Relaxed structures from a DFT study of gaseous SeCl(OiPr); name: chloro(isopropoxo)selenium

They can include metastable forms and fragments. An ion may have rearranged or come apart. Learned potentials proposed many of the starting structures.

The neutral form of SeCl(OiPr) (3 C, 1 Cl, 7 H, 1 O and 1 Se atoms, singlet), relaxed in ωB97X-D3(BJ):
13
pbc="F F F"
Se -0.421 2.629 -0.474
Cl -0.72 2.442 -2.609
C -0.744 -0.214 1.234
C -0.058 -0.056 -0.114
C 1.021 -1.095 -0.366
O 0.608 1.234 -0.19
H -1.495 0.577 1.388
H -1.261 -1.185 1.289
H -0.004 -0.164 2.048
H -0.806 -0.096 -0.925
H 0.586 -2.106 -0.349
H 1.494 -0.93 -1.345
H 1.799 -1.035 0.412

The cation of SeCl(OiPr) (3 C, 1 Cl, 7 H, 1 O and 1 Se atoms, charge +1, doublet), relaxed in ωB97X-D3(BJ):
13
pbc="F F F"
Se 1.545 2.216 0.73
Cl -0.299 3.105 1.108
C -0.374 -0.604 1.108
C -0.117 0.077 -0.219
C 0.047 -0.846 -1.404
O 1.214 0.799 -0.114
H -0.457 0.116 1.937
H -1.332 -1.142 1.042
H 0.417 -1.334 1.334
H -0.855 0.866 -0.427
H -0.907 -1.371 -1.564
H 0.289 -0.287 -2.318
H 0.829 -1.596 -1.214

The anion of SeCl(OiPr) (3 C, 1 Cl, 7 H, 1 O and 1 Se atoms, charge -1, doublet), relaxed in ωB97X-D3(BJ):
13
pbc="F F F"
Se -0.992 1.589 1.873
Cl -0.253 3.103 3.882
C 1.179 -0.476 0.21
C -0.14 0.084 -0.322
C -0.703 -0.762 -1.462
O -1.112 0.132 0.705
H 1.546 0.159 1.032
H 1.026 -1.496 0.601
H 1.949 -0.509 -0.58
H 0.046 1.112 -0.696
H 0.007 -0.814 -2.306
H -0.903 -1.788 -1.11
H -1.65 -0.334 -1.825

The neutral form of Se(OiPr) (3 C, 7 H, 1 O and 1 Se atoms, doublet), relaxed in ωB97X-D3(BJ):
12
pbc="F F F"
Se -1.97 -0.405 -2.177
C 1.105 0.91 0.008
C -0.252 0.248 -0.144
C -0.421 -0.971 0.744
O -0.355 -0.147 -1.534
H 1.192 1.768 -0.661
H 1.24 1.252 1.036
H 1.9 0.199 -0.23
H -1.051 0.97 0.059
H -0.336 -0.688 1.795
H 0.35 -1.712 0.516
H -1.402 -1.425 0.588

The cation of Se(OiPr) (3 C, 7 H, 1 O and 1 Se atoms, charge +1, triplet), relaxed in ωB97X-D3(BJ):
12
pbc="F F F"
Se -1.523 2.25 -0.01
C 0.985 0.245 0.886
C 0.298 0.066 -0.443
C -0.788 -0.977 -0.495
O -0.336 1.42 -0.828
H 0.259 0.386 1.693
H 1.547 -0.666 1.101
H 1.688 1.079 0.866
H 1.005 -0.032 -1.265
H -1.297 -0.981 -1.46
H -0.323 -1.956 -0.355
H -1.514 -0.836 0.311

The anion of Se(OiPr) (3 C, 7 H, 1 O and 1 Se atoms, charge -1, singlet), relaxed in ωB97X-D3(BJ):
12
pbc="F F F"
Se -2.09 -0.468 -2.121
C 1.115 0.909 0.015
C -0.245 0.245 -0.186
C -0.413 -0.963 0.736
O -0.337 -0.114 -1.536
H 1.207 1.783 -0.637
H 1.251 1.225 1.055
H 1.913 0.205 -0.243
H -1.037 0.974 0.056
H -0.393 -0.666 1.791
H 0.395 -1.682 0.555
H -1.366 -1.448 0.515
